Relaxed structures: Mg3La on amorphous ZrO2

The learned potential PET-MAD made the oxide and the electrode by melting and quenching. DFT then relaxed the atoms toward forces of 0.1 eV/Å.

A periodic stack of oxide and electrode (La11Mg34O84Zr42), relaxed in r2SCAN:
171
Lattice="10.5 0 0 0 10.5 0 0 0 26.0549" pbc="T T T"
O 6.589 5.286 0.023
Zr 3.307 2.672 0.061
Zr 1.068 5.934 0.177
Zr 9.204 9.327 0.606
Zr 10.012 2.362 0.848
Zr 6.698 1.173 1.042
O 7.987 7.559 0.979
O 0.136 7.71 1.017
O 4.661 8.168 0.961
O 0.038 0.25 1.194
O 3.17 0.758 1.173
O 5.252 2.852 1.245
O 0.316 4.293 1.218
O 7.968 2.905 1.505
O 4.793 5.72 1.756
O 7.593 9.899 1.784
Zr 6.594 4.465 1.928
O 2.823 3.266 1.981
O 2.408 8.927 1.987
O 2.037 6.127 2.115
Zr 1.597 0.382 2.518
Zr 3.758 7.324 2.649
O 0.476 2.222 2.694
Zr 7.175 8.05 2.775
O 5.802 1.048 2.962
Zr 0.704 7.653 2.981
Zr 1.279 4.119 3.126
O 7.556 5.899 3.114
Zr 4.28 2.599 3.263
O 9.137 7.951 3.486
O 5.82 3.886 3.821
O 0.139 5.791 3.834
O 5.397 7.642 3.805
O 0.561 9.635 3.76
O 2.865 1.1 4.001
O 8.575 1.008 4.332
O 2.422 7.578 4.279
O 2.992 3.999 4.383
O 7.309 9.272 4.503
Zr 8.825 6.038 4.734
Zr 6.59 0.69 4.792
Zr 9.402 9.587 5.028
O 0.559 3.453 5.111
O 4.931 2.021 5.325
O 8.208 4.226 5.391
O 5.054 9.943 5.533
Zr 9.428 2.401 5.633
Zr 3.407 0.515 5.846
Zr 6.154 3.672 5.943
O 10.372 7.91 5.902
O 7.673 7.096 6.003
Zr 5.883 8.134 5.958
O 10.287 0.611 6.142
Zr 1.964 7.714 6.223
O 7.286 1.998 6.341
Zr 2.287 3.831 6.295
O 4.076 7.433 6.532
O 2.173 9.679 6.687
O 4.336 4.078 6.929
O 1.912 5.743 6.875
O 2.507 1.898 7.065
Mg 0.97 0.547 7.702
Mg 7.665 0.887 8.038
La 8.487 7.901 8.26
Mg 0.674 5.617 8.41
La 4.289 5.978 8.376
La 4.052 2.291 9.021
Mg 10.048 2.956 9.076
Mg 7.402 4.606 9.14
Mg 5.404 9.476 9.312
Mg 2.123 8.883 9.862
Mg 9.977 0.083 10.455
Mg 7.273 1.896 10.785
Mg 1.956 4.205 10.816
La 9.887 6.916 10.942
Mg 6.239 6.956 11.346
Mg 4.921 4.148 11.612
Mg 3.074 6.75 11.851
Mg 7.545 9.503 11.85
Mg 10.023 2.995 12.128
La 2.3 1.124 12.15
Mg 7.713 4.613 12.227
Mg 4.577 9.388 12.469
Mg 1.038 8.751 13.067
Mg 9.322 0.509 13.544
Mg 0.869 5.402 13.641
La 6.204 1.903 14
Mg 3.391 3.897 14.118
Mg 8.687 7.24 14.144
Mg 5.956 5.555 14.439
Mg 8.74 4.163 14.892
Mg 0.88 2.444 15.039
La 3.337 7.484 15.196
La 6.516 9.566 15.254
Mg 3.326 0.52 15.485
Mg 0.406 9.722 15.765
Mg 0.186 6.638 16.376
Mg 8.679 1.504 16.604
La 2.973 4.561 17.529
Mg 10.122 3.945 17.604
Mg 5.635 1.654 17.683
La 6.957 5.23 17.75
Mg 1.199 1.492 18.12
Mg 1.909 8.743 18.337
O 5.295 3.624 18.385
Mg 5.176 8.389 18.467
La 8.623 8.968 18.566
O 1.855 0.051 19.353
O 5.346 6.469 19.352
O 8.345 6.784 19.535
O 5.129 1.062 19.623
Zr 10.401 6.069 19.642
O 0.279 8.347 19.589
O 2 5.665 19.713
O 3.489 8.56 19.735
O 7.596 1.934 19.923
O 6.576 9.103 19.866
Zr 4.885 3.178 20.334
Zr 9.197 3.017 20.406
Zr 3.526 0.113 20.599
Zr 3.57 6.67 20.561
O 0.323 1.822 20.654
Zr 1.771 3.515 20.671
Zr 6.807 6.69 20.847
Zr 0.446 10.133 20.817
Zr 6.788 0.395 20.874
O 8.851 10.063 20.919
O 3.205 2.045 21.063
O 6.452 4.722 21.192
O 10.299 4.811 21.323
O 3.724 4.551 21.488
O 5.133 7.447 21.769
O 5.851 2.334 22.079
O 2.064 10.313 22.126
O 4.984 10.343 22.081
O 2.734 6.803 22.364
O 7.569 7.792 22.444
O 0.242 8.438 22.398
O 8.707 3.022 22.462
Zr 8.97 9.143 22.896
O 1.448 3.245 23.041
O 7.223 0.014 23.142
Zr 6.226 4.135 23.237
Zr 5.674 8.645 23.229
O 10.062 0.479 23.27
Zr 2.918 4.794 23.43
Zr 9.935 4.561 23.502
O 7.915 5.283 23.538
Zr 1.899 8.073 23.688
Zr 5.174 1.278 23.79
Zr 1.456 1.146 23.883
O 4.873 5.545 23.871
Zr 8.481 1.67 23.972
O 1.149 5.846 23.993
O 3.849 8.83 24.044
O 4.239 3.118 24.099
O 6.726 2.542 24.54
O 3.342 0.906 24.629
O 8.916 8.55 24.817
O 9.646 3.072 24.877
O 6.117 7.603 24.877
O 1.493 9.721 24.923
Zr 7.913 6.625 25.237
O 9.689 5.71 25.319
O 2.62 7.336 25.571
O 5.554 0.292 25.682
O 1.344 2.146 25.719
O 2.944 4.762 25.655
Zr 4.67 6.353 25.838
O 8.512 0.835 25.898
Zr 3.369 9.578 26.047

A periodic stack of oxide and electrode (La11Mg34O84Zr42), relaxed in r2SCAN:
171
Lattice="10.5 0 0 0 10.5 0 0 0 26.8474" pbc="T T T"
Zr 6.964 0.941 0.144
O 5.682 9.87 0.051
Zr 2.026 3.243 0.208
Zr 6.996 5.605 0.177
O 3.042 1.412 0.36
Zr 9.3 3.382 0.991
O 0.549 4.705 0.971
Zr 9.246 8.935 1.032
O 0.446 2.152 1.117
O 3.097 6.708 1.141
O 0.212 7.314 1.29
O 3.403 3.669 1.701
Zr 2.228 8.598 1.737
O 0.543 9.789 1.719
O 8.549 0.467 1.785
O 5.845 1.401 1.809
O 8.598 5.339 1.823
O 5.913 5.331 1.855
O 7.605 3.051 2.031
Zr 3.905 1.609 2.326
O 8.122 8.242 2.425
O 3.551 10.079 2.418
Zr 3.885 5.516 2.638
Zr 0.011 5.887 2.829
Zr 0.27 0.947 2.873
Zr 7.422 1.2 3.302
O 2.025 1.837 3.297
Zr 7.214 4.689 3.352
O 1.921 5.644 3.504
O 9.449 2.236 3.581
O 4.618 7.162 3.652
O 2.272 8.401 3.734
O 6.156 10.065 3.725
O 5.18 4.646 4.209
O 9.322 4.764 4.245
O 4.366 1.905 4.322
O 10.27 7.221 4.308
Zr 7.486 8.613 4.296
Zr 4.244 9.175 4.365
O 8.602 10.343 4.513
O 7.291 6.388 4.636
O 7.199 2.853 4.679
O 0.673 0.404 4.858
Zr 2.399 1.524 5.316
Zr 1.789 7.185 5.293
Zr 9.351 2.963 5.537
Zr 5.118 6.471 5.609
Zr 5.367 3.111 5.748
O 5.874 8.432 5.677
O 3.334 10.326 5.772
O 0.878 3.02 5.898
Zr 9.111 6.215 5.88
O 3.168 5.78 6.062
O 8.589 8.276 6.118
Zr 9.954 9.905 6.181
O 0.547 5.778 6.432
O 1.012 8.631 6.483
O 3.446 2.871 6.639
O 8.566 4.39 6.737
O 5.584 4.83 6.787
O 9.2 1.389 6.86
Zr 1.964 4.415 6.928
O 6.117 2.284 7.438
Mg 7.06 8.291 7.521
Mg 2.514 9.561 7.47
Mg 7.603 1.11 8.18
Mg 0.261 1.553 8.312
Mg 4.252 2.222 8.455
La 7.024 4.609 8.533
Mg 4.043 7.286 9.216
Mg 5.318 9.988 9.479
Mg 9.639 9.182 9.776
Mg 1.441 4.069 9.885
La 2.521 0.602 10.742
Mg 6.862 7.404 10.653
Mg 9.102 2.529 10.815
Mg 9.55 5.694 11.013
Mg 5.629 2.234 11.449
Mg 7.468 10.457 11.666
La 4.082 5.205 11.88
La 1.667 7.349 11.968
Mg 4.742 8.932 12.246
Mg 7.244 4.799 12.464
Mg 0.916 3.624 12.653
La 0.208 0.113 12.836
Mg 3.483 2.127 13.646
La 8.542 7.991 13.595
Mg 8.434 2.29 13.874
Mg 9.645 5.057 14.501
Mg 5.485 6.968 14.462
La 6.037 0.173 14.972
Mg 5.818 3.946 15.043
La 3.157 9.487 15.181
Mg 0.912 2.353 15.388
La 2.463 5.593 15.37
Mg 9.422 0.313 15.97
Mg 0.132 7.943 16.098
Mg 3.575 2.451 16.704
Mg 7.777 5.917 16.824
Mg 5.5 7.826 17.365
La 0.576 4.778 17.648
Mg 4.606 0.074 17.981
Mg 8.318 9.11 17.952
Mg 1.245 0.329 18.052
Mg 4.361 4.988 18.146
Mg 2.242 7.79 18.074
La 7.606 2.664 18.42
O 4.908 9.893 19.744
Mg 7.919 6.657 19.791
O 1.031 4.675 19.944
O 3.88 4.551 20.035
O 8.572 8.695 19.951
O 1.569 7.738 20.069
O 6.13 2.778 20.264
O 8.824 3.023 20.528
Zr 0.059 9.098 20.573
Zr 6.591 9.21 20.621
Zr 2.553 5.955 20.663
Zr 3.181 9.31 20.687
Zr 4.21 2.797 20.992
O 2.986 1.159 21.226
O 9.052 5.891 21.217
Zr 10.229 4.214 21.354
O 3.82 7.366 21.409
O 10.271 0.456 21.475
O 6.704 7.395 21.577
O 7.297 0.35 21.662
Zr 7.337 2.878 21.972
O 1.663 9.367 22.239
O 4.989 9.508 22.168
O 1.374 5.842 22.487
O 3.486 3.864 22.62
O 9.741 8.55 22.599
Zr 1.585 0.916 22.71
O 5.405 2.231 22.716
O 0.905 3.034 22.675
O 6.515 4.596 22.793
Zr 8.073 6.097 23
Zr 8.992 10.429 22.996
O 8.921 4.027 23.082
Zr 4.915 7.573 23.123
Zr 5.879 0.331 23.454
O 7.879 1.736 23.618
Zr 0.872 7.719 23.723
Zr 2.013 4.4 23.918
O 7.401 9.633 24.014
O 10.364 0.93 24.106
O 2.897 7.859 24.085
O 2.964 0.669 24.177
O 9.751 6.279 24.181
O 6.743 7.071 24.155
Zr 5.089 3.852 24.286
O 4.306 5.809 24.254
Zr 9.457 2.754 24.633
O 5.002 9.105 24.629
O 5.58 1.346 25.306
O 0.745 3.413 25.342
O 3.32 3.613 25.39
O 1.721 5.912 25.445
O 0.278 8.182 25.539
Zr 6.774 8.519 25.706
O 6.241 4.228 25.811
Zr 3.86 0.079 25.884
Zr 3.503 7.021 25.899
O 8.893 4.63 26.175
O 8.547 2.141 26.322
Zr 10.28 6.237 26.255
O 8.185 9.863 26.42
O 5.528 6.988 26.517
O 8.298 7.261 26.636
O 2.973 8.916 26.65

A periodic stack of oxide and electrode (La11Mg34O84Zr42), relaxed in r2SCAN:
171
Lattice="10.5 0 0 0 10.5 0 0 0 26.5448" pbc="T T T"
O 2.939 1.937 0.025
Zr 7.752 2.088 0.202
Zr 7.435 9.183 0.155
O 9.582 3.131 0.346
Zr 4.021 3.789 0.293
O 1.602 7.851 0.407
O 8.676 0.323 0.75
O 9.383 8.41 0.75
O 0.818 0.839 0.87
O 7.66 5.783 1.161
O 3.231 10.116 1.295
O 6.053 0.063 1.362
O 10.389 5.684 1.355
O 1.432 3.304 1.84
O 3.834 5.186 1.809
Zr 5.605 6.325 1.751
O 4.478 7.946 1.83
O 7.078 8.156 2.026
O 7.468 2.834 2.058
Zr 2.461 1.383 2.182
O 4.094 2.794 2.26
Zr 9.801 3.821 2.294
Zr 8.986 7.017 2.276
Zr 2.228 8.366 2.35
Zr 10.008 10.304 2.296
O 0.133 8.144 3.002
O 9.989 1.873 3.143
Zr 5.892 2.042 3.142
Zr 5.444 9.354 3.094
O 1.547 10.281 3.162
Zr 2.58 4.426 3.319
O 2.291 6.457 3.391
O 4.251 0.572 3.53
O 8.825 5.2 3.457
O 5.922 6.063 3.724
O 6.789 0.451 3.916
O 3.722 8.637 4.145
O 9.139 9.893 4.141
O 0.531 4.242 4.171
O 2.286 2.227 4.295
O 5.928 3.038 4.809
O 8.714 7.253 4.938
O 6.308 8.716 4.904
Zr 0.293 2.253 4.992
Zr 2.774 10.35 4.951
Zr 0.014 8.644 5.108
O 3.16 4.692 5.247
Zr 9.594 5.393 5.346
Zr 2.803 7.041 5.298
Zr 6.532 6.758 5.428
O 0.785 0.258 5.528
Zr 7.718 10.049 5.558
O 9.113 3.295 5.739
O 0.732 6.716 5.853
Zr 7.092 3.181 6.412
O 4.722 6.884 6.36
Zr 3.279 2.986 6.5
O 7.625 5.283 6.459
O 3.436 0.955 6.584
O 2.445 8.897 6.582
O 7.33 1.172 6.711
O 9.445 9.467 6.759
O 1.165 2.644 6.864
O 5.107 3.773 7.291
La 1.017 0.209 7.854
Mg 4.285 5.575 7.861
Mg 1.163 6.706 7.939
La 4.295 8.843 8.024
Mg 8.821 8.423 8.299
Mg 0.314 3.67 8.383
Mg 8.023 5.529 8.565
Mg 7.072 0.705 8.677
Mg 5.679 3.434 9.23
Mg 2.812 3.599 9.878
La 6.33 8.429 10.389
Mg 4.379 0.85 10.531
Mg 2.077 8.903 10.662
La 10.286 6.481 10.848
Mg 9.271 10.024 10.833
Mg 3.76 6.258 10.919
Mg 0.997 1.681 10.972
La 8.411 2.927 11.082
Mg 4.972 3.44 12.183
Mg 6.919 5.826 12.325
Mg 1.883 4.331 12.593
Mg 6.663 0.714 12.983
La 4.514 8.808 12.996
Mg 0.558 9.938 13.121
Mg 3.009 1.396 13.273
Mg 8.387 8.393 13.369
Mg 9.663 5.046 13.722
Mg 10.473 2.275 13.8
Mg 7.242 3.367 14.52
La 1.514 7.175 14.533
Mg 4.71 5.9 14.658
Mg 7.714 6.283 15.47
Mg 2.105 3.554 15.628
Mg 4.935 0.97 15.657
Mg 1.582 0.302 15.775
La 8.546 0.657 15.824
Mg 6.363 8.756 15.772
Mg 9.784 4.488 16.842
Mg 3.521 8.681 17
La 9.661 8.322 17.453
Mg 1.895 6.102 17.715
Mg 6.239 10.389 18.376
Mg 7.935 2.645 18.547
La 6.091 6.66 18.712
La 2.717 1.622 18.934
O 1.748 6.014 19.696
O 4.885 0.68 19.845
O 9.919 8.665 19.818
O 6.368 8.878 19.787
O 4.068 3.492 19.923
O 2.354 10.068 19.914
O 0.735 1.776 20.241
O 7.1 3.317 20.219
Zr 10.464 6.566 20.463
Zr 4.281 9.208 20.464
O 4.33 7.085 20.623
Zr 3.304 5.21 20.654
O 6.827 6.148 20.905
Zr 0.585 10.02 20.886
Zr 5.446 2.296 21.044
O 9.779 4.608 21.04
Zr 7.989 8.523 20.993
Zr 0.366 2.905 21.831
Zr 7.834 4.535 21.775
O 1.247 8.249 21.809
O 1.821 4.374 21.87
O 9.046 10.091 21.855
O 9.188 7.111 22.03
O 3.748 2.267 22.343
O 3.435 9.88 22.387
O 6.164 0.892 22.481
O 4.157 5.301 22.501
Zr 5.576 6.828 22.494
O 0.725 0.75 22.572
O 6.249 3.514 22.577
O 9.04 2.632 22.686
O 7.098 8.454 22.965
Zr 2.641 1.009 23.443
O 7.275 5.799 23.516
Zr 5.435 9.699 23.458
Zr 8.995 0.725 23.591
Zr 2.248 8.227 23.585
O 4.303 7.846 23.728
Zr 2.764 4.445 23.775
O 1.487 2.781 23.959
Zr 8.828 7.533 24.045
Zr 5.879 2.397 24.198
O 2.109 6.272 24.256
O 4.441 0.843 24.498
O 0.357 7.936 24.636
O 4.317 3.662 24.748
O 2.12 9.89 24.794
O 7.355 1.007 24.865
O 8.89 9.455 24.866
O 10.302 1.105 25.082
O 7.394 3.48 25.216
O 9.472 5.841 25.168
O 7.376 7.468 25.558
O 5.658 9.401 25.588
Zr 7.418 5.42 25.717
O 2.002 4.431 25.978
Zr 0.798 6.261 26.038
Zr 0.919 2.488 26.146
Zr 0.29 9.628 26.052
Zr 4.54 0.321 26.524
O 5.567 2.225 26.526
O 5.485 5.263 26.473

A periodic stack of oxide and electrode (La11Mg34O84Zr42), relaxed in r2SCAN:
171
Lattice="10.5 0 0 0 10.5 0 0 0 25.669" pbc="T T T"
Zr 8.142 5.441 0.015
O 9.089 3.236 0.229
Zr 7.29 2.133 0.292
Zr 7.649 8.865 0.288
Zr 4.428 9.893 0.339
O 8.426 0.242 0.4
Zr 4.222 6.256 0.522
O 5.436 1.556 0.947
O 0.346 1.537 1.128
O 8.829 7.348 1.121
O 3.107 0.585 1.306
O 0.349 9.251 1.323
O 0.858 4.044 1.426
O 3.845 8.145 1.389
O 3.518 4.565 1.675
O 6.146 9.424 1.701
O 0.896 6.787 1.825
O 8.356 4.789 2.024
O 5.69 6.464 2.069
Zr 4.222 2.525 2.269
Zr 9.713 2.939 2.333
O 7.866 1.963 2.392
Zr 1.565 0.205 2.658
Zr 1.709 5.224 2.905
Zr 9.892 7.799 2.902
Zr 7.106 0.125 3.204
Zr 6.893 5.358 3.26
Zr 4.73 8.037 3.322
O 8.743 9.542 3.287
O 5.532 3.794 3.404
O 2.705 1.856 3.529
O 3.174 9.547 3.57
O 5.318 1.29 3.703
O 0.06 1.433 3.679
O 0.106 4.042 3.82
O 3.186 6.699 3.762
O 0.611 9.168 3.885
O 8.317 6.78 3.991
O 0.455 6.564 4.364
O 6.235 9.093 4.404
O 2.577 4.274 4.593
O 7.866 4.15 4.798
O 5.728 6.46 4.829
Zr 6.365 2.665 5
Zr 2.126 8.217 5.045
Zr 3.756 0.445 5.116
O 7.777 1.061 5.061
Zr 9.902 10.475 5.099
Zr 1.341 2.561 5.171
Zr 9.577 5.281 5.289
Zr 4.003 5.337 5.495
Zr 7.231 7.683 5.721
O 5.223 3.844 6.161
O 8.599 9.196 6.166
O 5.318 1.247 6.341
O 10.472 1.457 6.438
O 2.834 6.806 6.442
O 0.288 4.194 6.493
O 8.745 6.544 6.639
Mg 1.577 0.065 7.317
La 7.052 0.089 7.35
Mg 9.903 8.134 7.41
Mg 4.103 8.308 7.36
O 6.221 8.319 7.353
Mg 1.719 5.362 7.479
La 4.148 2.616 7.956
Mg 10.272 2.772 7.97
Mg 4.113 5.661 9.288
Mg 9.455 5.683 9.316
Mg 6.75 4.154 9.758
Mg 1.449 7.441 9.883
La 6.732 7.717 9.876
Mg 1.628 4.309 10.249
Mg 3.773 9.635 10.163
La 9.54 9.877 10.471
Mg 1.751 1.295 10.566
Mg 6.385 0.784 10.786
La 9.328 2.918 11.372
Mg 3.994 7.021 11.9
La 4.243 3.329 12.151
Mg 9.598 6.68 12.169
Mg 6.879 5.436 12.734
Mg 1.516 8.884 12.738
Mg 1.591 5.225 13.019
La 8.231 9.583 13.144
Mg 4.487 10.116 13.128
Mg 7.15 2.137 13.782
La 1.133 1.657 13.867
Mg 9.394 4.405 14.527
Mg 0.551 7.081 15.148
La 4.133 6.524 15.184
Mg 4.243 2.232 15.307
Mg 7.837 6.972 15.344
Mg 6.542 4.314 15.731
Mg 2.781 9.586 15.674
Mg 1.721 4.268 15.879
Mg 5.945 9.539 15.892
La 9.497 2.082 17.379
La 9.737 9.197 17.537
Mg 2.325 1.479 17.608
Mg 5.757 1.43 17.822
Mg 4.187 4.252 17.807
Mg 9.382 5.6 17.89
Mg 5.997 6.913 17.915
Mg 2.138 6.708 18.088
O 7.446 2.181 18.813
O 0.891 2.303 18.94
O 7.628 5.877 19.125
O 0.471 6.03 19.22
O 0.784 8.912 19.177
O 2.935 0.609 19.392
O 5.697 0.189 19.489
O 5.322 4.069 19.612
O 2.776 4.355 19.607
O 8.176 8.878 19.614
Zr 7.776 0.368 19.814
O 5.506 7.662 19.824
Zr 7.421 3.924 19.852
O 2.834 7.231 19.928
Zr 0.696 4.073 19.986
Zr 0.887 0.377 20.134
Zr 3.674 2.536 20.243
Zr 4.238 9.486 20.239
Zr 4.281 5.817 20.516
Zr 7.476 7.285 20.595
O 9.502 1.308 20.767
Zr 0.907 7.593 20.751
O 9.224 4.064 21.099
O 1.9 2.236 21.402
O 9.427 6.897 21.443
O 2.435 9.515 21.367
O 10.472 9.388 21.492
O 4.368 1.252 21.662
O 6.911 3.055 21.682
O 1.155 5.123 21.828
O 6.129 5.907 21.77
O 7.487 0.249 21.959
O 3.956 4.247 22.039
O 4.977 9.231 22.197
O 3.817 7.006 22.336
Zr 8.781 2.229 22.432
O 7.405 8.12 22.51
Zr 9.758 5.343 22.746
Zr 8.983 9.413 22.71
O 1.353 7.338 22.954
Zr 5.723 0.64 23.1
Zr 2.898 2.038 23.239
Zr 2.876 8.833 23.217
Zr 2.651 5.555 23.271
Zr 5.694 7.425 23.333
O 10.138 3.374 23.429
Zr 5.983 4.052 23.356
O 9.571 0.636 23.58
O 7.892 4.989 23.596
O 7.265 2.015 23.932
O 4.834 2.455 23.864
O 3.735 0.178 24.062
O 2.324 3.773 24.248
O 4.753 5.564 24.28
O 1.37 1.438 24.465
O 9.427 8.7 24.609
O 4.271 8.162 24.666
O 6.256 9.844 24.672
O 10.088 5.787 24.81
O 1.552 9.201 24.772
O 6.84 7.084 25.113
O 2.352 6.36 25.24
Zr 0.624 3.18 25.25
Zr 0.026 0.062 25.355
O 6.552 4.084 25.605
Zr 0.634 7.491 25.573

A periodic stack of oxide and electrode (La11Mg34O84Zr42), relaxed in r2SCAN:
171
Lattice="10.5 0 0 0 10.5 0 0 0 25.3713" pbc="T T T"
Zr 9.661 0.525 0.1
Zr 7.547 3.286 0.145
O 0.86 9.941 0.549
Zr 9.656 6.239 0.599
O 5.922 0.093 0.804
O 3.445 1.697 0.85
O 0.817 1.987 0.869
O 0.928 4.594 0.853
O 3.471 4.431 1.122
O 0.857 7.219 1.143
O 3.562 7.066 1.161
O 3.256 9.585 1.161
O 8.78 4.534 1.289
O 5.808 5.432 1.478
O 8.386 9.732 1.588
O 8.776 1.807 1.655
O 6.342 2.626 1.685
O 6.076 8.009 1.662
Zr 2.008 0.551 1.92
Zr 10.264 3.303 2.177
Zr 2.162 5.808 2.179
Zr 7.065 0.768 2.449
O 8.774 7.047 2.355
Zr 5.038 3.89 2.59
Zr 4.281 8.558 2.606
Zr 6.835 6.573 2.909
O 0.537 5.004 3.314
O 0.47 10.032 3.332
O 1.31 2.1 3.375
Zr 9.212 8.824 3.353
O 3.915 2.409 3.49
O 5.701 9.889 3.488
O 3.446 4.978 3.626
O 2.56 7.462 3.575
O 3.072 10.115 3.707
O 6.311 4.808 3.929
O 9.471 3.068 4.085
O 5.152 7.303 4.056
O 8.578 0.205 4.191
O 6.408 1.722 4.242
O 7.689 7.897 4.494
Zr 4.548 0.813 4.574
Zr 10.453 1.27 4.734
O 10.356 7.855 4.843
Zr 1.607 8.885 4.865
Zr 2.735 3.347 4.957
Zr 10.331 4.617 5.215
Zr 3.669 6.341 5.346
O 1.838 5.29 5.697
Zr 6.141 8.535 5.724
O 8.473 5.207 5.819
Zr 7.501 1.004 5.924
O 0.912 2.953 5.892
O 1.01 0.008 5.962
O 3.528 1.804 6.058
O 4.226 4.387 6.056
Zr 6.356 4.592 6.061
O 3.062 8.199 6.134
Mg 8.889 7.241 6.197
O 5.493 10.454 6.204
O 5.604 6.567 6.437
O 9.306 1.609 6.536
O 6.632 2.729 6.881
La 2.224 4.455 7.991
La 4.941 1.328 8.081
Mg 2.677 7.963 8.14
La 0.286 0.672 8.153
Mg 7.87 9.232 8.301
La 8.467 3.641 8.39
La 5.922 6.697 8.81
Mg 10.217 6.859 8.915
Mg 7.732 0.976 10.309
Mg 2.567 2.07 10.419
Mg 5.335 3.918 10.475
Mg 3.249 6.406 10.66
Mg 0.247 4.055 10.957
Mg 8.208 6.065 11.141
Mg 9.209 8.982 11.103
Mg 2.352 9.45 11.182
Mg 10.401 1.209 11.724
La 5.842 8.707 11.686
Mg 5.242 1.365 11.902
Mg 0.585 6.872 11.938
Mg 8.039 3.383 12.475
Mg 2.811 4.18 12.726
Mg 5.692 5.519 13.07
Mg 2.62 1.28 13.411
Mg 7.919 0.516 13.507
Mg 3.112 7.171 13.64
Mg 8.202 7.26 13.951
Mg 0.141 2.651 14.321
La 0.427 9.348 14.306
Mg 5.435 2.717 14.499
Mg 0.515 5.654 14.524
La 4.826 9.861 14.757
Mg 3.567 4.701 15.623
Mg 5.606 6.934 15.764
Mg 7.863 9.328 16.182
La 7.905 4.412 16.423
Mg 2.466 7.581 16.679
La 3.029 0.939 16.82
Mg 9.512 1.655 16.9
Mg 9.772 7.009 16.927
Mg 0.987 4.237 17.082
Mg 6.407 1.369 17.253
Mg 3.992 3.563 18.436
La 10.258 9.608 18.641
O 2.379 7.635 18.723
O 1.842 0.425 18.853
O 7.849 4.549 18.92
O 9.785 1.327 19.035
O 9.809 7.302 19.014
O 4.511 10.134 19.012
Zr 6.555 9.265 19.144
O 1.383 4.642 19.191
O 6.778 0.973 19.288
O 6.308 7.351 19.448
Zr 1.01 2.378 19.487
O 4.445 5.201 19.466
Zr 9.844 5.287 19.529
Zr 8.161 2.514 19.665
Zr 2.814 9.324 19.797
Zr 2.709 6.047 20.035
O 3.249 2.566 20.144
Zr 6.406 5.503 20.09
Zr 4.969 1.291 20.34
O 8.377 9.36 20.257
O 6.296 3.19 20.691
O 9.853 3.471 20.689
O 0.885 9.299 20.878
O 8.475 6.022 21.074
O 0.712 6.442 21.148
O 3.52 7.691 21.165
Zr 9.605 7.911 21.183
O 5.91 9.756 21.185
O 3.367 10.354 21.492
O 1.152 1.814 21.555
O 8.425 1.413 21.678
O 2.69 4.93 21.781
O 6.026 5.551 22.082
Zr 2.815 2.923 22.203
O 4.716 1.956 22.344
Zr 7.737 10.077 22.257
O 7.892 8.02 22.542
Zr 4.634 8.717 22.538
Zr 9.822 2.546 22.672
Zr 1.507 10.186 22.662
Zr 6.035 3.546 22.766
O 8.091 3.876 22.899
Zr 1.265 5.91 23.021
Zr 7.854 6.081 23.175
O 0.02 0.716 23.54
O 1.159 3.756 23.477
O 0.994 8.269 23.482
O 5.909 10.002 23.658
O 2.677 1.593 23.843
O 9.89 5.799 23.931
O 3.281 9.521 23.877
O 4.03 3.988 23.957
O 5.411 7.509 24.161
O 2.753 6.467 24.259
O 8.332 10.03 24.333
O 6.211 2.195 24.387
O 6.532 4.874 24.512
Zr 4.63 0.909 24.605
O 9.118 2.391 24.642
Zr 4.642 5.755 25.066
O 8.063 7.152 25.101
Zr 2.284 3.184 25.256
Zr 2.161 8.299 25.28
Zr 6.861 8.885 25.275
